Relaxed structures: BiClTe on MoSe2

In the stack, the two sheets are strained by up to about 3% to share a cell.

The stack (Bi4Cl4Mo7Se14Te4), relaxed in r2SCAN+rVV10:
33
Lattice="8.6246 0 0 4.3123 7.4691 0 0 0 24.3509" pbc="T T F"
Se 3.699 0.715 6.983
Se 9.242 1.776 6.984
Se 6.157 2.846 6.983
Se 3.081 3.91 6.985
Se 8.625 4.978 6.975
Se 5.541 6.047 6.982
Se 11.09 7.114 6.984
Mo 8.624 0.001 8.662
Mo 5.547 1.067 8.662
Mo 2.464 2.133 8.664
Mo 8.006 3.199 8.654
Mo 4.927 4.27 8.662
Mo 10.474 5.334 8.656
Mo 7.393 6.404 8.65
Se 3.702 0.707 10.336
Se 9.238 1.78 10.341
Se 6.159 2.851 10.338
Se 3.077 3.912 10.343
Se 8.62 4.977 10.316
Se 5.551 6.051 10.333
Se 11.088 7.109 10.34
Te 2.464 1.418 13.987
Te 6.781 1.415 13.986
Te 4.618 5.144 13.988
Te 8.941 5.153 14.003
Bi 0.31 0.171 15.728
Bi 4.623 0.171 15.732
Bi 2.469 3.905 15.735
Bi 6.777 3.902 15.732
Cl 4.624 2.66 17.32
Cl 8.93 2.656 17.319
Cl 6.778 6.395 17.318
Cl 11.09 6.395 17.319

The stack (Bi4Cl4Mo7Se14Te4), relaxed in r2SCAN+rVV10:
33
Lattice="8.6246 0 0 4.3123 7.4691 0 0 0 24.3501" pbc="T T F"
Se 3.698 0.715 6.983
Se 9.242 1.776 6.984
Se 6.157 2.846 6.983
Se 3.08 3.91 6.985
Se 8.625 4.978 6.975
Se 5.542 6.047 6.982
Se 11.09 7.114 6.984
Mo 8.624 0.001 8.662
Mo 5.547 1.067 8.662
Mo 2.464 2.133 8.664
Mo 8.007 3.199 8.654
Mo 4.927 4.27 8.662
Mo 10.474 5.334 8.656
Mo 7.393 6.404 8.651
Se 3.702 0.707 10.336
Se 9.238 1.78 10.341
Se 6.159 2.851 10.338
Se 3.077 3.912 10.343
Se 8.62 4.977 10.316
Se 5.55 6.051 10.333
Se 11.088 7.109 10.34
Te 2.464 1.418 13.985
Te 6.781 1.415 13.984
Te 4.618 5.144 13.987
Te 8.941 5.153 14.001
Bi 0.31 0.171 15.727
Bi 4.623 0.171 15.732
Bi 2.469 3.905 15.734
Bi 6.777 3.903 15.731
Cl 4.624 2.66 17.32
Cl 8.931 2.656 17.319
Cl 6.778 6.395 17.318
Cl 11.091 6.395 17.32
